Relaxed structures from a DFT study of interstitial Cl in amorphous In-Zn oxide (In:Zn = 5:1)

They can include metastable forms and reference structures, such as a clean host or a free molecule. Learned potentials proposed many of the starting structures, and made any amorphous part.

A periodic cell (ClIn60O102Zn12, charge -1), relaxed in r2SCAN:
175
Lattice="13.2563 0 0 0 13.2563 0 0 0 13.2563" pbc="T T T"
O 2.362 1.959 0.096
O 10.01 1.595 0.215
In 11.828 6.118 0.173
In 1.46 8.256 0.286
In 0.859 3.465 0.683
O 10.733 11.991 0.682
O 7.368 7.367 0.916
O 11.264 8.2 0.872
In 11.846 0.651 0.965
In 4.002 5.184 1.002
O 9.876 5.876 1.039
O 3.057 9.616 0.986
O 0.16 9.856 1.053
In 4.172 1.227 1.172
O 7.747 3.698 1.152
O 2.766 6.885 1.21
Zn 9.264 8.257 1.197
O 0.61 13.029 1.174
In 1.722 11.255 1.337
In 6.312 11.212 1.519
O 13.01 2.211 1.914
O 2.321 4.212 1.905
In 9.252 2.362 2.035
O 4.799 3.229 2
O 12.918 5.081 1.955
O 5.247 12.949 2.279
In 3.806 8.328 2.411
Zn 1.398 5.907 2.568
O 7.977 11.799 2.603
O 4.925 6.394 2.667
O 5.72 9.378 2.724
O 10.524 0.704 2.754
O 0.791 7.718 2.787
In 12.254 8.624 2.778
In 10.077 11.781 2.768
O 2.952 1.244 2.901
In 6.584 3.748 3.001
In 6.798 7.262 2.993
In 0.88 0.69 3.093
In 9.68 5.806 3.135
O 8.784 7.84 3.087
O 10.622 9.828 3.083
O 7.566 1.909 3.224
O 10.269 3.782 3.225
O 2.439 11.313 3.257
In 12.316 3.641 3.371
In 3.283 3.304 3.578
O 7.654 5.406 3.614
O 12.742 12.374 3.627
In 7.062 0.01 3.767
O 11.209 7.071 4.09
In 3.796 12.791 4.09
O 2.396 5.202 4.293
O 3.081 7.956 4.276
O 12.896 1.868 4.497
O 5.092 4.152 4.588
In 4.181 6.282 4.731
Zn 1.25 7.915 4.742
In 9.703 8.778 4.714
In 0.872 11.239 4.733
O 5.715 11.875 4.726
In 11.373 0.383 4.779
In 6.067 9.787 4.776
O 10.109 12.046 4.837
O 13.096 9.328 4.878
O 1.845 13.147 4.975
O 5.884 7.687 5.169
O 2.19 2.723 5.319
O 12.624 4.568 5.276
O 8.017 9.887 5.303
O 4.693 0.893 5.558
Cl 3.687 10.162 5.647
O 7.827 0.131 5.713
In 1.392 4.595 6.047
O 8.043 3.678 6.078
In 11.788 6.463 6.052
In 0.785 1.2 6.186
O 10.51 1.774 6.198
O 9.541 7.062 6.192
O 0.896 6.642 6.335
In 6.106 4.424 6.366
In 8.93 11.467 6.408
Zn 11.627 3.352 6.521
O 10.298 9.704 6.637
O 12.532 12.999 6.644
In 5.884 12.848 6.745
In 8.469 1.811 6.802
In 3.559 2.122 6.781
O 4.308 5.928 6.836
O 1.025 10.814 6.804
In 12.4 9.743 6.952
In 8.938 5.247 7.142
O 10.974 4.922 7.446
In 5.621 7.509 7.423
O 12.988 2.454 7.545
O 7.001 5.911 7.489
O 5.02 3.248 7.661
O 12.116 7.793 7.663
O 7.252 11.575 7.719
O 2.237 0.894 7.821
O 2.254 3.819 7.836
In 9.075 8.29 7.853
In 2.81 10.354 7.925
O 6.89 1.03 8.043
O 4.495 11.832 8.041
In 11.273 0.759 8.05
O 7.065 8.744 8.197
Zn 0.425 12.249 8.22
O 9.931 12.204 8.217
In 0.745 7.083 8.409
O 4.353 8.91 8.484
O 9.463 1.536 8.742
In 3.811 4.922 8.719
O 12.475 10.739 8.845
O 1.578 8.877 9.015
In 1.116 2.116 9.127
O 7.63 3.696 9.082
O 9.208 6.316 9.051
In 6.043 10.422 9.069
In 8.189 12.979 9.291
O 12.855 0.492 9.413
In 5.978 2.377 9.365
O 1.893 11.58 9.392
O 13.074 5.719 9.613
O 9.495 9.168 9.639
In 11.066 5.463 9.686
O 5.296 6.182 9.673
O 2.458 6.318 9.702
In 10.628 10.833 9.774
In 3.642 12.705 9.8
In 7.331 5.654 9.938
O 5.324 0.582 10.235
In 3.35 8.194 10.208
O 10.936 3.476 10.349
O 4.534 3.599 10.28
O 7.481 11.312 10.393
In 9.01 2.792 10.461
In 0.558 10.187 10.521
O 4.479 10.82 10.543
O 2.433 0.932 10.698
O 1.173 3.304 10.773
O 10.338 12.488 11.028
O 8.043 1.023 11.108
Zn 12.183 13.055 11.09
O 11.754 9.591 11.248
In 1.116 5.412 11.263
Zn 12.393 2.901 11.415
In 9.676 8.085 11.36
Zn 4.622 5.801 11.504
O 7.743 7.061 11.526
In 3.239 2.734 11.601
O 10.713 6.352 11.586
O 7.862 4.165 11.655
O 2.108 9.264 11.691
Zn 6.261 0.329 11.877
O 4.532 7.85 11.904
O 0.182 11.775 11.875
Zn 7.648 10.605 12.133
O 12.727 1.239 12.334
O 2.986 4.826 12.293
In 1.45 0.172 12.44
In 3.953 10.283 12.443
O 0.337 6.922 12.519
O 12.854 4.364 12.588
In 9.192 13.142 12.639
O 5.233 1.842 12.733
Zn 6.308 7.981 12.659
O 9.172 9.545 12.836
Zn 6.459 3.313 12.913
O 5.704 5.176 13.025
O 5.998 9.982 13.105
O 7.274 12.423 13.102
In 8.075 5.566 13.237
In 11.599 10.178 13.204
O 3.112 12.213 13.186

A periodic cell (ClIn60O102Zn12, charge -1), relaxed in HSE06:
175
Lattice="13.2563 0 0 0 13.2563 0 0 0 13.2563" pbc="T T T"
O 2.373 1.968 0.092
O 10.012 1.558 0.239
In 11.836 6.13 0.164
In 1.478 8.263 0.259
In 0.857 3.469 0.702
O 10.753 11.957 0.7
O 7.356 7.338 0.909
O 11.282 8.211 0.901
In 11.858 0.632 0.978
In 3.985 5.202 1.005
O 9.873 5.915 1.022
O 3.064 9.604 0.989
O 0.19 9.844 1.04
In 4.192 1.275 1.194
O 7.756 3.702 1.165
O 2.752 6.897 1.225
Zn 9.267 8.227 1.179
O 0.623 13.026 1.186
In 1.733 11.25 1.336
In 6.313 11.227 1.514
O 13.018 2.204 1.917
O 2.33 4.215 1.904
In 9.254 2.345 2.035
O 4.808 3.253 2.021
O 12.919 5.062 1.957
O 5.25 12.96 2.265
In 3.8 8.335 2.425
Zn 1.39 5.911 2.57
O 7.973 11.807 2.599
O 4.92 6.419 2.673
O 5.721 9.384 2.722
O 10.532 0.691 2.751
O 0.758 7.698 2.846
In 12.249 8.622 2.807
In 10.07 11.772 2.774
O 2.962 1.265 2.901
In 6.598 3.748 3.009
In 6.797 7.262 2.979
In 0.888 0.692 3.095
In 9.676 5.809 3.112
O 8.774 7.846 3.079
O 10.64 9.836 3.134
O 7.564 1.903 3.209
O 10.272 3.791 3.182
O 2.434 11.343 3.257
In 12.308 3.635 3.368
In 3.294 3.327 3.583
O 7.662 5.413 3.59
O 12.753 12.39 3.645
In 7.071 0.007 3.77
O 11.177 7.059 4.109
In 3.795 12.809 4.085
O 2.421 5.21 4.298
O 3.091 7.969 4.285
O 12.886 1.873 4.487
O 5.117 4.168 4.593
In 4.19 6.3 4.739
In 9.682 8.772 4.717
In 0.88 11.26 4.738
O 5.712 11.887 4.713
In 11.373 0.384 4.773
Zn 1.256 7.923 4.767
In 6.071 9.801 4.758
O 10.075 12.085 4.832
O 13.109 9.357 4.889
O 1.842 13.172 4.965
O 5.885 7.709 5.176
O 2.189 2.736 5.301
O 12.624 4.571 5.268
O 8.013 9.898 5.294
O 4.667 0.875 5.582
O 7.805 0.151 5.714
Cl 3.704 10.181 5.65
In 1.391 4.601 6.029
O 8.039 3.683 6.126
In 11.787 6.459 6.051
In 0.768 1.215 6.171
O 10.504 1.767 6.198
O 9.526 7.085 6.215
O 0.902 6.63 6.35
In 6.1 4.419 6.385
In 8.929 11.468 6.404
Zn 11.621 3.355 6.527
O 10.294 9.713 6.627
O 12.527 13.012 6.634
In 5.881 12.848 6.743
In 8.466 1.806 6.81
In 3.533 2.125 6.769
O 4.332 5.936 6.837
O 1.037 10.824 6.798
In 12.4 9.756 6.939
In 8.933 5.273 7.141
O 10.961 4.937 7.434
In 5.639 7.516 7.41
O 12.987 2.46 7.536
O 6.996 5.904 7.497
O 5.005 3.23 7.643
O 12.135 7.806 7.622
O 7.248 11.57 7.696
O 2.203 0.919 7.798
O 2.255 3.839 7.805
In 9.073 8.312 7.853
In 2.819 10.355 7.918
In 11.259 0.737 8.037
O 6.89 1.015 8.051
O 4.505 11.833 8.056
O 7.071 8.744 8.208
O 9.921 12.192 8.228
Zn 0.436 12.254 8.212
In 0.736 7.095 8.407
O 4.361 8.905 8.481
O 9.464 1.531 8.732
In 3.798 4.92 8.709
O 12.483 10.74 8.827
O 1.587 8.878 9.006
In 1.093 2.106 9.114
O 7.577 3.661 9.121
O 9.195 6.286 9.07
In 6.041 10.428 9.055
In 5.935 2.351 9.349
In 8.182 12.966 9.281
O 12.837 0.498 9.395
O 1.918 11.579 9.375
O 13.052 5.761 9.625
O 9.571 9.135 9.629
In 11.055 5.457 9.7
O 5.291 6.131 9.683
O 2.45 6.318 9.698
In 10.658 10.824 9.786
In 3.659 12.684 9.832
In 7.315 5.62 9.942
O 4.476 3.555 10.247
In 3.345 8.19 10.192
O 5.332 0.569 10.251
O 10.901 3.489 10.382
O 7.499 11.283 10.362
In 8.988 2.779 10.45
In 0.582 10.211 10.514
O 4.498 10.815 10.555
O 2.436 0.922 10.7
O 1.147 3.303 10.741
O 10.372 12.457 11.046
O 8.081 0.993 11.103
Zn 12.212 13.055 11.092
In 1.101 5.411 11.253
In 9.608 8.044 11.339
O 11.822 9.645 11.256
Zn 12.37 2.902 11.44
Zn 4.595 5.796 11.505
O 7.716 7.029 11.52
In 3.185 2.744 11.581
O 10.729 6.38 11.584
O 7.867 4.159 11.67
O 2.121 9.258 11.675
O 0.245 11.807 11.847
Zn 6.292 0.346 11.892
O 4.524 7.843 11.882
Zn 7.635 10.6 12.122
O 2.959 4.824 12.288
O 12.725 1.236 12.351
In 3.949 10.275 12.442
In 1.469 0.176 12.455
O 0.353 6.909 12.539
O 12.871 4.365 12.596
In 9.223 13.123 12.631
Zn 6.29 7.969 12.664
O 5.264 1.826 12.765
O 9.162 9.498 12.806
Zn 6.453 3.322 12.93
O 5.671 5.169 13.033
O 5.988 9.989 13.116
O 7.317 12.4 13.091
In 8.068 5.551 13.243
In 11.616 10.15 13.212
O 3.095 12.172 13.173
